Relaxed surfaces of Ti4ON4 (Cmcm)

Miller indices refer to the conventional cell with roughly a = 3.0 Å, b = 9.8 Å, c = 12.6 Å. A slab's termination, or an adsorbate's site, needn't be the most stable one. Unless it was free, the lattice is the bulk crystal's, which may come from another functional.

A (001) slab (16 N, 4 O and 16 Ti atoms), relaxed in r2SCAN:
36
Lattice="2.8722 0 0 0 9.7704 0 0 0 27.1563" pbc="T T F"
O 1.436 6.391 7.411
Ti 0 5.237 8.073
N 1.436 3.861 8.493
N 0 8.839 8.65
Ti 1.436 7.668 8.926
Ti 0 2.654 9.316
N 0 6.194 9.802
N 1.436 1.361 9.938
Ti 0 9.739 10.38
Ti 1.436 4.825 10.499
N 1.436 8.399 11.003
N 0 3.509 11.149
Ti 0 7.11 11.687
Ti 1.436 2.246 11.887
N 1.436 5.759 12.324
N 0 0.879 12.37
O 0 8.194 13.518
O 1.436 3.309 13.639
Ti 0 4.832 13.583
Ti 1.436 9.717 13.574
N 0 0.874 14.833
N 1.436 5.764 14.786
Ti 0 7.131 15.27
Ti 1.436 2.225 15.469
N 1.436 8.394 16.008
N 0 3.514 16.153
Ti 0 9.71 16.657
Ti 1.436 4.854 16.777
N 0 6.246 17.218
N 1.436 1.309 17.355
Ti 1.436 7.539 17.841
Ti 0 2.783 18.23
N 1.436 3.954 18.506
N 0 8.746 18.663
Ti 1.436 0.352 19.083
O 0 1.506 19.745

A (001) slab (8 N, 2 O and 8 Ti atoms), relaxed in r2SCAN with the first 8 atoms held:
18
Lattice="2.8722 0 0 1.4361 4.8852 0 0 0 25.9208" pbc="T T F"
Ti 2.872 2.607 10.561
N 1.436 3.967 11.107
Ti 1.436 0.011 12.343
O 2.872 1.521 12.343
N 1.436 3.967 13.578
Ti 2.872 2.607 14.125
N 1.436 1.346 14.853
Ti 0 0 15.457
N 2.872 1.014 7.459
Ti 1.436 2.13 7.978
N 2.872 3.506 8.655
Ti 1.436 4.862 9.103
N 1.436 1.317 9.813
N 2.872 3.523 16.112
Ti 1.436 2.16 16.839
N 2.872 0.853 17.436
Ti 2.872 4.392 17.907
O 1.436 3.257 18.553
